Relaxed crystal structures

Ti5ON4 (I4/m), relaxed in r2SCAN:
{"group": "I4/m", "cell": {"a": 6.715, "c": 4.237}, "sites": [["O", "2a", 0, 0, 0], ["Ti", "2b", 0, 0, 0.5], ["Ti", "8h", 0.3136, 0.1085, 0], ["N", "8h", 0.1994, 0.396, 0]]}

Ti4NbN5 (R-3m), relaxed in r2SCAN:
{"group": "R-3m", "cell": {"a": 3.008, "c": 37.242}, "sites": [["Nb", "3a", 0, 0, 0], ["Ti", "6c", 0, 0, 0.4018], ["Ti", "6c", 0, 0, 0.1992], ["N", "6c", 0, 0, 0.2967], ["N", "6c", 0, 0, 0.1012], ["N", "3b", 0, 0, 0.5]]}

Ti4VN5 (I4/m), relaxed in r2SCAN:
{"group": "I4/m", "cell": {"a": 6.675, "c": 4.224}, "sites": [["V", "2a", 0, 0, 0], ["N", "2b", 0, 0, 0.5], ["N", "8h", 0.3021, 0.0993, 0], ["Ti", "8h", 0.1995, 0.3932, 0]]}

Ti4TaN5 (C2/m), relaxed in r2SCAN:
{"group": "C2/m", "cell": {"a": 10.016, "b": 3.02, "c": 7.406, "beta": 119.59}, "sites": [["Ta", "2a", 0, 0, 0], ["Ti", "4i", 0.8035, 0, 0.2035], ["Ti", "4i", 0.6016, 0, 0.4068], ["N", "2c", 0, 0, 0.5], ["N", "4i", 0.7993, 0, 0.6989], ["N", "4i", 0.6012, 0, 0.8974]]}

Ti5ON4 (R-3m), relaxed in r2SCAN:
{"group": "R-3m", "cell": {"a": 2.994, "c": 36.905}, "sites": [["O", "3a", 0, 0, 0], ["N", "6c", 0, 0, 0.4002], ["N", "6c", 0, 0, 0.1997], ["Ti", "6c", 0, 0, 0.2967], ["Ti", "6c", 0, 0, 0.0998], ["Ti", "3b", 0, 0, 0.5]]}

Ti5ON4 (P63/mmc), relaxed in r2SCAN:
{"group": "P6_3/mmc", "cell": {"a": 2.983, "c": 24.829}, "sites": [["Ti", "2a", 0, 0, 0], ["N", "4f", "1/3", "2/3", 0.0494], ["Ti", "4f", "1/3", "2/3", 0.5996], ["N", "4e", 0, 0, 0.1483], ["Ti", "4f", "1/3", "2/3", 0.194], ["O", "2d", "1/3", "2/3", 0.75]]}

Ti5ON4 (C2/m), relaxed in r2SCAN:
{"group": "C2/m", "cell": {"a": 9.972, "b": 3.001, "c": 7.361, "beta": 119.76}, "sites": [["O", "2a", 0, 0, 0], ["N", "4i", 0.797, 0, 0.1987], ["N", "4i", 0.5999, 0, 0.3967], ["Ti", "2c", 0, 0, 0.5], ["Ti", "4i", 0.7895, 0, 0.6921], ["Ti", "4i", 0.6069, 0, 0.889]]}
